Relaxed structures from a DFT study of C2H6 adsorbed on Mo(321)

They can include metastable forms and reference structures, such as a clean host or a free molecule. Learned potentials proposed many of the starting structures, and made any amorphous part.

A slab (C2H6Mo66), relaxed in rev-vdW-DF2 with the first 30 atoms held:
74
Lattice="9.9571 0 0 -1.9914 11.1768 0 0 0 25" pbc="T T F"
Mo 0 0 6
Mo 7.966 1.863 6
Mo 5.974 3.726 6
Mo 3.983 5.588 6
Mo 1.991 7.451 6
Mo 0 9.314 6
Mo 2.987 0.532 6.841
Mo 0.996 2.395 6.841
Mo 8.961 4.258 6.841
Mo 6.97 6.121 6.841
Mo 4.978 7.983 6.841
Mo 2.987 9.846 6.841
Mo 5.974 1.065 7.683
Mo 3.983 2.927 7.683
Mo 1.991 4.79 7.683
Mo 0 6.653 7.683
Mo 7.966 8.516 7.683
Mo 5.974 10.379 7.683
Mo 8.961 1.597 8.525
Mo 6.97 3.46 8.525
Mo 4.978 5.322 8.525
Mo 2.987 7.185 8.525
Mo 0.996 9.048 8.525
Mo -0.996 10.911 8.525
Mo 3.983 0.266 9.366
Mo 1.991 2.129 9.366
Mo 0 3.992 9.366
Mo 7.966 5.854 9.366
Mo 5.974 7.717 9.366
Mo 3.983 9.58 9.366
Mo 6.993 0.789 10.215
Mo 5 2.652 10.217
Mo 3.007 4.511 10.218
Mo 1.018 6.376 10.218
Mo -0.973 8.241 10.215
Mo 6.992 10.105 10.217
Mo 0.043 1.306 11.072
Mo 8.007 3.167 11.071
Mo 6.013 5.027 11.069
Mo 4.021 6.888 11.071
Mo 2.03 8.754 11.068
Mo 0.04 10.619 11.069
Mo 3.023 1.843 11.91
Mo 1.034 3.701 11.901
Mo -0.965 5.57 11.897
Mo 7.008 7.431 11.907
Mo 5.014 9.293 11.905
Mo 3.028 11.153 11.901
Mo 7.999 0.519 12.773
Mo 6.004 2.374 12.774
Mo 4.002 4.233 12.787
Mo 2.012 6.101 12.766
Mo 0.027 7.971 12.772
Mo 7.993 9.831 12.771
Mo 0.977 1.099 13.492
Mo 8.943 2.951 13.478
Mo 6.932 4.811 13.481
Mo 4.946 6.673 13.481
Mo 2.957 8.533 13.483
Mo 0.969 10.392 13.481
Mo 3.981 1.55 14.228
Mo -0.047 5.316 14.196
Mo 7.936 7.167 14.225
Mo 5.954 9.021 14.22
Mo 3.964 10.881 14.224
Mo 2.029 3.401 14.275
H 2.834 4.576 16.032
H 1.449 3.423 16.481
H 0.735 5.889 16.627
C 2.143 4.224 16.839
C 1.355 5.399 17.404
H 2.787 3.743 17.589
H 2.03 6.174 17.796
H 0.68 5.08 18.21

A slab (C2H6Mo66), relaxed in rev-vdW-DF2 with the first 30 atoms held:
74
Lattice="9.9571 0 0 -1.9914 11.1768 0 0 0 25" pbc="T T F"
Mo 0 0 6
Mo 7.966 1.863 6
Mo 5.974 3.726 6
Mo 3.983 5.588 6
Mo 1.991 7.451 6
Mo 0 9.314 6
Mo 2.987 0.532 6.841
Mo 0.996 2.395 6.841
Mo 8.961 4.258 6.841
Mo 6.97 6.121 6.841
Mo 4.978 7.983 6.841
Mo 2.987 9.846 6.841
Mo 5.974 1.065 7.683
Mo 3.983 2.927 7.683
Mo 1.991 4.79 7.683
Mo 0 6.653 7.683
Mo 7.966 8.516 7.683
Mo 5.974 10.379 7.683
Mo 8.961 1.597 8.525
Mo 6.97 3.46 8.525
Mo 4.978 5.322 8.525
Mo 2.987 7.185 8.525
Mo 0.996 9.048 8.525
Mo -0.996 10.911 8.525
Mo 3.983 0.266 9.366
Mo 1.991 2.129 9.366
Mo 0 3.992 9.366
Mo 7.966 5.854 9.366
Mo 5.974 7.717 9.366
Mo 3.983 9.58 9.366
Mo 6.992 0.791 10.217
Mo 5.002 2.652 10.215
Mo 3.008 4.514 10.217
Mo 1.015 6.374 10.218
Mo -0.973 8.239 10.218
Mo 6.992 10.104 10.215
Mo 0.04 1.305 11.069
Mo 8.009 3.169 11.072
Mo 6.015 5.03 11.071
Mo 4.021 6.89 11.069
Mo 2.029 8.751 11.071
Mo 0.039 10.617 11.068
Mo 3.028 1.839 11.901
Mo 1.031 3.706 11.91
Mo -0.957 5.564 11.901
Mo 7.001 7.433 11.898
Mo 5.016 9.293 11.907
Mo 3.023 11.156 11.905
Mo 7.994 0.518 12.771
Mo 6.008 2.382 12.773
Mo 4.013 4.237 12.775
Mo 2.011 6.096 12.786
Mo 0.021 7.964 12.765
Mo 7.993 9.834 12.772
Mo 0.969 1.078 13.481
Mo 8.943 2.962 13.492
Mo 6.952 4.814 13.478
Mo 4.941 6.674 13.481
Mo 2.954 8.535 13.481
Mo 0.966 10.396 13.482
Mo 3.964 1.567 14.224
Mo 1.989 3.413 14.228
Mo 7.919 7.179 14.196
Mo 5.944 9.03 14.225
Mo 3.963 10.884 14.22
Mo 0.039 5.265 14.275
H 0.931 6.42 16.006
H -0.545 5.399 16.48
H -1.038 7.933 16.512
C 0.206 6.157 16.817
C -0.49 7.413 17.323
H 0.802 5.655 17.593
H 0.24 8.137 17.711
H -1.213 7.182 18.118

A slab (C2H6Mo66), relaxed in rev-vdW-DF2 with the first 30 atoms held:
74
Lattice="9.9571 0 0 -1.9914 11.1768 0 0 0 25" pbc="T T F"
Mo 0 0 6
Mo 7.966 1.863 6
Mo 5.974 3.726 6
Mo 3.983 5.588 6
Mo 1.991 7.451 6
Mo 0 9.314 6
Mo 2.987 0.532 6.841
Mo 0.996 2.395 6.841
Mo 8.961 4.258 6.841
Mo 6.97 6.121 6.841
Mo 4.978 7.983 6.841
Mo 2.987 9.846 6.841
Mo 5.974 1.065 7.683
Mo 3.983 2.927 7.683
Mo 1.991 4.79 7.683
Mo 0 6.653 7.683
Mo 7.966 8.516 7.683
Mo 5.974 10.379 7.683
Mo 8.961 1.597 8.525
Mo 6.97 3.46 8.525
Mo 4.978 5.322 8.525
Mo 2.987 7.185 8.525
Mo 0.996 9.048 8.525
Mo -0.996 10.911 8.525
Mo 3.983 0.266 9.366
Mo 1.991 2.129 9.366
Mo 0 3.992 9.366
Mo 7.966 5.854 9.366
Mo 5.974 7.717 9.366
Mo 3.983 9.58 9.366
Mo 6.993 0.789 10.215
Mo 5 2.652 10.217
Mo 3.007 4.511 10.218
Mo 1.018 6.376 10.218
Mo -0.973 8.241 10.215
Mo 6.992 10.106 10.217
Mo 0.043 1.306 11.072
Mo 8.007 3.167 11.071
Mo 6.013 5.027 11.069
Mo 4.021 6.888 11.071
Mo 2.03 8.754 11.068
Mo 0.04 10.619 11.069
Mo 3.023 1.843 11.91
Mo 1.034 3.701 11.901
Mo -0.965 5.571 11.898
Mo 7.008 7.431 11.907
Mo 5.014 9.293 11.905
Mo 3.028 11.153 11.901
Mo 7.999 0.519 12.773
Mo 6.004 2.374 12.775
Mo 4.002 4.233 12.786
Mo 2.012 6.102 12.764
Mo 0.028 7.971 12.772
Mo 7.994 9.832 12.771
Mo 0.978 1.099 13.492
Mo 8.944 2.951 13.478
Mo 6.932 4.811 13.481
Mo 4.946 6.673 13.481
Mo 2.957 8.533 13.482
Mo 0.969 10.392 13.481
Mo 3.98 1.55 14.228
Mo -0.047 5.316 14.196
Mo 7.935 7.167 14.225
Mo 5.954 9.022 14.22
Mo 3.964 10.881 14.224
Mo 2.031 3.402 14.275
H 2.915 4.57 16.003
H 1.458 3.521 16.476
H 0.913 6.041 16.523
C 2.197 4.291 16.814
C 1.477 5.53 17.329
H 2.802 3.796 17.587
H 2.194 6.27 17.715
H 0.765 5.281 18.128

A slab (C2H6Mo66), relaxed in rev-vdW-DF2 with the first 30 atoms held:
74
Lattice="9.9571 0 0 -1.9914 11.1768 0 0 0 25" pbc="T T F"
Mo 0 0 6
Mo 7.966 1.863 6
Mo 5.974 3.726 6
Mo 3.983 5.588 6
Mo 1.991 7.451 6
Mo 0 9.314 6
Mo 2.987 0.532 6.841
Mo 0.996 2.395 6.841
Mo 8.961 4.258 6.841
Mo 6.97 6.121 6.841
Mo 4.978 7.983 6.841
Mo 2.987 9.846 6.841
Mo 5.974 1.065 7.683
Mo 3.983 2.927 7.683
Mo 1.991 4.79 7.683
Mo 0 6.653 7.683
Mo 7.966 8.516 7.683
Mo 5.974 10.379 7.683
Mo 8.961 1.597 8.525
Mo 6.97 3.46 8.525
Mo 4.978 5.322 8.525
Mo 2.987 7.185 8.525
Mo 0.996 9.048 8.525
Mo -0.996 10.911 8.525
Mo 3.983 0.266 9.366
Mo 1.991 2.129 9.366
Mo 0 3.992 9.366
Mo 7.966 5.854 9.366
Mo 5.974 7.717 9.366
Mo 3.983 9.58 9.366
Mo 6.993 0.789 10.217
Mo 5.001 2.653 10.215
Mo 3.01 4.517 10.217
Mo 1.019 6.377 10.216
Mo -0.975 8.24 10.217
Mo 6.989 10.1 10.218
Mo 0.038 1.3 11.07
Mo 8.005 3.166 11.068
Mo 6.015 5.03 11.069
Mo 4.025 6.894 11.071
Mo 2.032 8.755 11.071
Mo 0.038 10.615 11.07
Mo 3.025 1.841 11.907
Mo 1.032 3.703 11.904
Mo -0.955 5.565 11.903
Mo 7.006 7.431 11.909
Mo 5.013 9.292 11.894
Mo 3.02 11.159 11.902
Mo 7.987 0.513 12.767
Mo 6.002 2.382 12.772
Mo 4.012 4.242 12.771
Mo 2.025 6.106 12.774
Mo 0.029 7.961 12.777
Mo 7.984 9.822 12.783
Mo 0.964 1.083 13.482
Mo 8.932 2.944 13.482
Mo 6.945 4.806 13.483
Mo 4.961 6.689 13.488
Mo 2.965 8.538 13.477
Mo 0.957 10.399 13.482
Mo 3.96 1.573 14.226
Mo 1.971 3.432 14.22
Mo -0.016 5.291 14.226
Mo 7.976 7.132 14.229
Mo 3.932 10.908 14.201
Mo 5.999 9 14.26
H 6.772 10.148 16.039
H 5.644 8.754 16.516
H 8.11 8.09 16.778
C 6.423 9.477 16.864
C 7.6 8.753 17.504
H 5.9 10.143 17.566
H -1.604 9.467 17.865
H 7.275 8.128 18.347
